Relaxed point defects in Ba5Sn2O9 (C2)

Each is one defect in a periodic cell, named by the atoms that it adds and removes. Nearby atoms may have rearranged, and its site needn't be the most stable one. Unless it was free, the lattice is the bulk crystal's, which may come from another functional.

One interstitial O atom (Ba30O55Sn12), relaxed in r2SCAN with the lattice free:
97
Lattice="-0.0113 8.2936 0.0169 9.2152 -2.0859 0.0255 -1.5054 2.0315 -21.5694" pbc="T T T"
O 4.787 4.111 -21.461
O 4.777 8.261 -21.449
Ba -0.061 4.121 -20.242
Ba -0.067 8.268 -20.233
O 6.291 2.037 -20.04
Sn 6.288 4.111 -20.034
O 6.283 6.184 -20.034
Sn 6.281 8.258 -20.027
Ba 3.426 2.038 -19.873
Ba 3.421 6.185 -19.865
O 7.795 -0.041 -18.622
O 7.788 4.11 -18.608
O 1.909 4.109 -18.459
O 4.848 4.11 -18.525
O 1.905 8.247 -18.453
O 4.844 8.254 -18.514
Ba 6.269 2.036 -17.194
Ba 6.263 6.185 -17.189
O 3.414 2.03 -17.041
Sn 3.403 4.104 -17.023
O 3.414 6.178 -17.024
Sn 3.397 8.249 -17.017
Ba 0.544 2.039 -16.861
Ba 0.546 6.183 -16.852
O 1.918 4.107 -15.558
O 4.912 4.096 -15.586
O 1.911 8.261 -15.55
O 4.906 8.254 -15.573
O -1.063 4.086 -15.366
O -1.074 8.239 -15.347
Ba 3.411 1.985 -14.215
Ba 3.421 6.149 -14.182
O 0.527 2.03 -14.06
O 0.524 6.179 -14.053
Sn 0.499 4.104 -14.009
Sn 0.498 8.256 -13.997
Ba 6.878 4.186 -13.766
Ba 6.86 0.01 -13.738
O 2.086 4.088 -12.661
O 2.087 8.234 -12.648
O -0.778 4.13 -12.376
O -0.767 8.257 -12.357
O 5.235 5.888 -12.275
O 5.161 1.735 -12.205
Ba 0.823 2.025 -11.276
Ba 0.81 6.169 -11.301
Ba 3.993 3.86 -10.926
Ba 3.849 8.177 -10.745
Ba 6.958 2.024 -10.261
Ba 6.914 6.177 -10.275
O 2.798 5.602 -9.569
O 2.68 1.895 -9.459
O 8.549 0.06 -9.156
O 8.479 4.113 -9.214
O 5.677 -0.026 -8.916
O 5.654 4.144 -8.899
O 2.218 6.768 -8.921
Ba 0.862 4.281 -7.785
Ba 0.843 8.473 -7.724
Sn 7.235 4.157 -7.555
Sn 7.24 0.018 -7.544
O 7.192 2.083 -7.486
O 7.229 6.235 -7.48
Ba 4.321 2.078 -7.387
Ba 4.346 6.214 -7.341
O -0.421 2.134 -6.195
O -0.409 6.219 -6.229
O 5.812 0.005 -6.011
O 2.827 4.164 -5.974
O 5.824 4.176 -5.992
O 2.822 0.057 -5.935
Ba 7.198 2.09 -4.7
Ba 7.185 6.236 -4.676
Sn 4.342 0.026 -4.529
O 4.345 2.1 -4.507
Sn 4.339 4.166 -4.528
O 4.315 6.241 -4.527
Ba 1.475 6.257 -4.354
Ba 1.482 2.11 -4.346
O 5.844 0.009 -3.102
O 5.831 4.183 -3.085
O 2.91 0.022 -3.013
O 2.89 4.172 -3.028
O -0.05 4.174 -2.93
O -0.047 8.314 -2.931
Ba 4.322 2.095 -1.679
Ba 4.317 6.237 -1.675
Sn 1.462 0.022 -1.517
O 1.457 2.096 -1.513
Sn 1.455 4.171 -1.511
O 1.454 6.242 -1.502
Ba 7.809 0.012 -1.311
Ba 7.804 4.156 -1.304
O 2.958 0.023 -0.085
O 2.961 4.165 -0.091
O 0.018 0.021 -0.013
O 0.019 4.167 0.002
